Relaxed structures from a DFT study of AlMe3 adsorbed on 4H-SiC(0001), with one OH on each top Si atom

They can include metastable forms and reference structures, such as a clean host or a free molecule. Learned potentials proposed many of the starting structures, and made any amorphous part.

A slab (AlC51H33O12Si48), relaxed in r2SCAN+rVV10 with the first 36 atoms held:
145
Lattice="10.6518 0 0 -5.3259 9.2248 0 0 0 32" pbc="T T F"
H 0 0 5
H 5.326 0 5
H 2.663 1.538 5
H 7.989 1.538 5
H 0 3.075 5
H 5.326 3.075 5
H -2.663 4.613 5
H 2.663 4.613 5
H 0 6.15 5
H 5.326 6.15 5
H -2.663 7.688 5
H 2.663 7.688 5
C 0 0 6.098
C 5.326 0 6.098
C 2.663 1.537 6.098
C 7.989 1.537 6.098
C 0 3.075 6.098
C 5.326 3.075 6.098
C -2.663 4.612 6.098
C 2.663 4.612 6.098
C 0 6.15 6.098
C 5.326 6.15 6.098
C -2.663 7.687 6.098
C 2.663 7.687 6.098
Si 3.551 0 6.729
Si 8.877 0 6.729
Si 0.888 1.537 6.729
Si 6.213 1.537 6.729
Si -1.775 3.075 6.729
Si 3.551 3.075 6.729
Si 0.888 4.612 6.729
Si 6.213 4.612 6.729
Si -1.775 6.15 6.729
Si 3.551 6.15 6.729
Si -4.438 7.687 6.729
Si 0.888 7.687 6.729
C 3.55 0.001 8.617
C 8.877 0.001 8.616
C 0.887 1.538 8.618
C 6.214 1.535 8.616
C -1.775 3.076 8.618
C 3.552 3.075 8.616
C 0.888 4.611 8.617
C 6.215 4.611 8.618
C -1.775 6.151 8.618
C 3.552 6.15 8.616
C -4.438 7.687 8.616
C 0.887 7.685 8.617
Si 0.001 -0.001 9.245
Si 2.663 1.539 9.246
Si 7.989 1.539 9.247
Si -0.001 3.076 9.25
Si 5.327 3.072 9.245
Si -2.661 4.613 9.248
Si 2.664 4.613 9.244
Si -0.001 6.146 9.249
Si 5.327 6.149 9.245
Si -2.663 7.689 9.246
Si 2.663 7.689 9.243
Si 0 9.222 9.245
C 2.662 1.542 11.128
C 7.99 1.542 11.13
C -0.002 3.075 11.137
C 5.328 3.069 11.128
C -2.661 4.615 11.134
C 2.664 4.614 11.124
C -0.001 6.143 11.136
C 5.328 6.146 11.128
C -2.662 7.691 11.13
C 2.664 7.691 11.123
C -5.325 9.222 11.127
C -0.001 9.22 11.127
Si 1.776 0.006 11.764
Si 7.1 0.003 11.761
Si -0.885 1.532 11.765
Si 4.438 1.531 11.762
Si 1.775 3.082 11.767
Si 7.102 3.081 11.766
Si -0.892 4.608 11.782
Si 4.438 4.605 11.758
Si -3.547 6.155 11.763
Si 1.779 6.154 11.759
Si -0.886 7.682 11.766
Si 4.438 7.684 11.758
C 7.104 0.011 13.649
C 4.442 1.522 13.65
C 4.444 4.595 13.645
C 1.786 6.163 13.64
C 4.444 7.675 13.648
C 1.781 0.015 13.656
C -0.879 1.522 13.652
C 1.779 3.092 13.657
C 7.106 3.089 13.661
C -0.891 4.601 13.699
C -3.541 6.162 13.657
C -0.881 7.674 13.657
Si 5.331 6.134 14.237
Si 8.002 1.547 14.253
Si 2.675 1.557 14.266
Si 0.014 3.051 14.281
Si 5.332 3.054 14.265
Si -2.665 4.625 14.282
Si 2.678 4.632 14.264
Si 0.026 6.145 14.272
Si -2.648 7.709 14.264
Si 2.676 7.702 14.261
Si -5.313 9.207 14.267
Si 0.013 9.211 14.266
O 2.789 1.626 15.912
O 8.141 1.607 15.886
O 0.129 2.989 15.924
O 5.429 2.992 15.908
O 2.8 4.706 15.906
O 0.256 6.121 15.893
O 5.488 6.06 15.883
O -2.529 7.766 15.91
O 2.812 7.77 15.903
O -5.202 9.137 15.912
O 0.125 9.162 15.912
O 7.873 4.738 15.981
H 7.001 5.192 16.156
H 1.996 1.982 16.34
H 4.625 2.657 16.334
H 2.012 5.083 16.328
H 4.638 8.831 16.344
H -0.691 8.876 16.349
H 7.35 1.869 16.378
H -0.626 2.589 16.384
H 4.723 5.716 16.368
H 1.997 8.035 16.354
H -3.33 8.083 16.355
H -0.464 6.011 16.536
Al -2.377 4.552 17.989
H -1.07 2.195 18.228
H -1.011 6.865 18.194
H 5.673 4.543 18.254
H 0.095 5.496 18.437
H 6.266 6.2 18.418
H 7.854 2.008 18.504
C -0.946 5.821 18.518
C 8.686 2.715 18.58
C 6.505 5.152 18.622
H -1.15 5.859 19.598
H 8.849 2.856 19.658
H 6.502 5.044 19.713

A slab (AlC51H33O12Si48), relaxed in r2SCAN+rVV10 with the first 36 atoms held:
145
Lattice="10.6518 0 0 -5.3259 9.2248 0 0 0 32" pbc="T T F"
H 0 0 5
H 5.326 0 5
H 2.663 1.538 5
H 7.989 1.538 5
H 0 3.075 5
H 5.326 3.075 5
H -2.663 4.613 5
H 2.663 4.613 5
H 0 6.15 5
H 5.326 6.15 5
H -2.663 7.688 5
H 2.663 7.688 5
C 0 0 6.098
C 5.326 0 6.098
C 2.663 1.537 6.098
C 7.989 1.537 6.098
C 0 3.075 6.098
C 5.326 3.075 6.098
C -2.663 4.612 6.098
C 2.663 4.612 6.098
C 0 6.15 6.098
C 5.326 6.15 6.098
C -2.663 7.687 6.098
C 2.663 7.687 6.098
Si 3.551 0 6.729
Si 8.877 0 6.729
Si 0.888 1.537 6.729
Si 6.213 1.537 6.729
Si -1.775 3.075 6.729
Si 3.551 3.075 6.729
Si 0.888 4.612 6.729
Si 6.213 4.612 6.729
Si -1.775 6.15 6.729
Si 3.551 6.15 6.729
Si -4.438 7.687 6.729
Si 0.888 7.687 6.729
C 3.551 0.001 8.617
C 8.878 0.001 8.617
C 0.888 1.536 8.618
C 6.214 1.537 8.616
C -1.775 3.077 8.616
C 3.55 3.074 8.618
C 0.888 4.611 8.616
C 6.213 4.611 8.616
C -1.776 6.152 8.617
C 3.551 6.15 8.616
C -4.438 7.686 8.618
C 0.889 7.686 8.616
Si 5.327 -0.001 9.244
Si 2.662 1.536 9.25
Si 7.99 1.54 9.245
Si 0 3.073 9.247
Si 5.325 3.073 9.246
Si -2.663 4.614 9.245
Si 2.663 4.613 9.245
Si 0 6.148 9.243
Si 5.326 6.148 9.246
Si -2.664 7.69 9.249
Si 2.664 7.688 9.245
Si -5.324 9.223 9.248
C 2.661 1.536 11.137
C 7.991 1.542 11.127
C 0.001 3.07 11.131
C 5.325 3.07 11.128
C -2.664 4.617 11.127
C 2.664 4.615 11.127
C 0.001 6.146 11.123
C 5.327 6.145 11.13
C -2.664 7.694 11.136
C 2.665 7.691 11.128
C -5.324 9.221 11.133
C 0.001 9.222 11.124
Si 1.771 0.004 11.782
Si 7.101 0.007 11.758
Si 4.439 1.53 11.766
Si 9.764 1.531 11.765
Si 1.778 3.08 11.765
Si 7.101 3.081 11.761
Si -0.889 4.608 11.761
Si 4.439 4.606 11.764
Si -3.549 6.155 11.766
Si 1.775 6.153 11.758
Si -0.884 7.683 11.759
Si 4.442 7.682 11.763
C 7.107 0.017 13.645
C 7.105 3.09 13.649
C -0.884 4.601 13.649
C 1.781 6.162 13.648
C -0.877 7.673 13.641
C 1.773 0.011 13.698
C 4.442 1.519 13.657
C 9.769 1.522 13.661
C 1.783 3.09 13.653
C 4.444 4.596 13.655
C -3.544 6.163 13.657
C 4.448 7.674 13.656
Si 2.668 7.703 14.237
Si 2.677 1.56 14.28
Si 7.995 1.558 14.264
Si 0.012 3.065 14.254
Si 5.338 3.055 14.265
Si -2.65 4.626 14.266
Si 2.676 4.63 14.267
Si 0.013 6.134 14.261
Si 5.34 6.127 14.264
Si -2.637 7.692 14.272
Si 0.015 9.204 14.263
Si 5.325 9.211 14.281
O 2.796 1.621 15.923
O 8.092 1.621 15.907
O 0.149 3.002 15.888
O 5.452 2.986 15.911
O -2.538 4.675 15.912
O 2.788 4.7 15.912
O 0.148 6.066 15.903
O 5.459 6.069 15.909
O -2.409 7.716 15.893
O 2.826 7.779 15.883
O 0.139 9.13 15.906
O 5.211 9.097 15.98
H 4.337 8.647 16.155
H 7.288 1.956 16.333
H 4.659 2.629 16.34
H 1.976 5.004 16.345
H 7.298 4.961 16.349
H -0.651 8.755 16.328
H 2.039 2.011 16.389
H -0.644 2.737 16.374
H -0.667 5.801 16.354
H 4.658 5.752 16.354
H 2.06 8.123 16.367
H -3.129 7.82 16.537
Al 0.293 0.049 17.987
H 8.34 0.095 18.246
H 1.645 2.381 18.233
H -3.719 6.933 18.172
H 3.589 7.659 18.424
H -2.584 8.271 18.449
H -0.079 2.599 18.504
C -3.633 7.97 18.513
C 0.739 1.877 18.58
C 3.839 8.705 18.621
H -3.852 7.922 19.59
H 0.896 1.729 19.658
H 3.834 8.821 19.711

A slab (AlC51H33O12Si48), relaxed in r2SCAN+rVV10 with the first 36 atoms held:
145
Lattice="10.6518 0 0 -5.3259 9.2248 0 0 0 32" pbc="T T F"
H 0 0 5
H 5.326 0 5
H 2.663 1.538 5
H 7.989 1.538 5
H 0 3.075 5
H 5.326 3.075 5
H -2.663 4.613 5
H 2.663 4.613 5
H 0 6.15 5
H 5.326 6.15 5
H -2.663 7.688 5
H 2.663 7.688 5
C 0 0 6.098
C 5.326 0 6.098
C 2.663 1.537 6.098
C 7.989 1.537 6.098
C 0 3.075 6.098
C 5.326 3.075 6.098
C -2.663 4.612 6.098
C 2.663 4.612 6.098
C 0 6.15 6.098
C 5.326 6.15 6.098
C -2.663 7.687 6.098
C 2.663 7.687 6.098
Si 3.551 0 6.729
Si 8.877 0 6.729
Si 0.888 1.537 6.729
Si 6.213 1.537 6.729
Si -1.775 3.075 6.729
Si 3.551 3.075 6.729
Si 0.888 4.612 6.729
Si 6.213 4.612 6.729
Si -1.775 6.15 6.729
Si 3.551 6.15 6.729
Si -4.438 7.687 6.729
Si 0.888 7.687 6.729
C 3.55 0.001 8.616
C 8.876 0.001 8.616
C 0.887 1.538 8.618
C 6.214 1.535 8.616
C -1.775 3.076 8.618
C 3.552 3.075 8.615
C 0.887 4.611 8.617
C 6.215 4.611 8.617
C -1.775 6.151 8.618
C 3.552 6.151 8.616
C -4.438 7.687 8.617
C 0.887 7.684 8.617
Si 0 -0.001 9.245
Si 2.663 1.539 9.245
Si 7.989 1.539 9.247
Si 5.327 3.073 9.245
Si -2.661 4.614 9.248
Si 2.663 4.613 9.243
Si -0.001 6.146 9.249
Si 5.327 6.149 9.245
Si -2.663 7.689 9.246
Si 2.663 7.688 9.244
Si 0 9.222 9.245
Si -0.001 3.075 9.25
C 2.662 1.542 11.125
C 7.989 1.542 11.131
C -0.002 3.074 11.138
C 5.328 3.07 11.127
C -2.661 4.616 11.134
C 2.664 4.615 11.123
C -0.001 6.143 11.136
C 5.328 6.146 11.128
C -2.663 7.691 11.13
C 2.664 7.691 11.125
C 0 9.219 11.126
C 5.326 9.222 11.128
Si 1.775 0.007 11.762
Si 7.1 0.003 11.761
Si 4.438 1.53 11.759
Si 9.765 1.532 11.768
Si 1.776 3.081 11.764
Si 7.102 3.082 11.766
Si -0.891 4.608 11.782
Si 4.438 4.605 11.757
Si -3.547 6.154 11.764
Si 1.778 6.154 11.76
Si -0.887 7.681 11.766
Si 4.439 7.682 11.76
C 7.104 0.01 13.649
C 4.442 1.521 13.645
C 4.444 4.595 13.644
C 1.785 6.163 13.643
C 1.779 0.018 13.652
C 9.769 1.522 13.659
C 1.782 3.091 13.651
C 7.107 3.092 13.662
C -0.887 4.601 13.699
C -3.541 6.162 13.658
C -0.883 7.674 13.657
C 4.445 7.673 13.651
Si 5.333 6.131 14.243
Si 7.997 1.548 14.259
Si 2.676 1.557 14.262
Si 0.018 3.05 14.278
Si 5.331 3.053 14.259
Si -2.659 4.627 14.282
Si 2.678 4.631 14.262
Si 0.025 6.146 14.276
Si -2.651 7.712 14.26
Si 2.676 7.702 14.262
Si -5.314 9.206 14.268
Si 0.012 9.211 14.264
O 2.794 1.627 15.907
O 8.097 1.615 15.897
O 0.174 2.986 15.914
O 5.425 2.985 15.902
O 2.805 4.704 15.905
O 5.485 6.042 15.889
O 0.248 6.125 15.898
O -2.542 7.78 15.903
O 2.811 7.775 15.905
O -5.198 9.131 15.912
O 0.124 9.165 15.91
O 7.904 4.742 15.983
H 7.017 5.155 16.173
H 7.281 1.889 16.343
H 1.999 1.988 16.332
H 4.618 2.649 16.323
H 2.012 5.065 16.333
H -3.344 8.107 16.34
H 4.645 8.817 16.345
H -0.574 2.654 16.434
H 4.716 5.683 16.359
H 1.997 8.049 16.352
H -0.696 8.898 16.352
H -0.479 6.112 16.544
Al -2.268 4.631 17.997
H -1.325 7.153 18.085
H 8.847 1.988 18.183
H 5.801 4.21 18.206
H -0.333 2.926 18.474
H 6.161 5.918 18.47
H -0.022 6.018 18.495
C -1.106 6.165 18.497
C -1.424 2.938 18.562
C 6.536 4.902 18.629
H -1.622 2.924 19.643
H -1.377 6.24 19.56
H 6.525 4.74 19.713
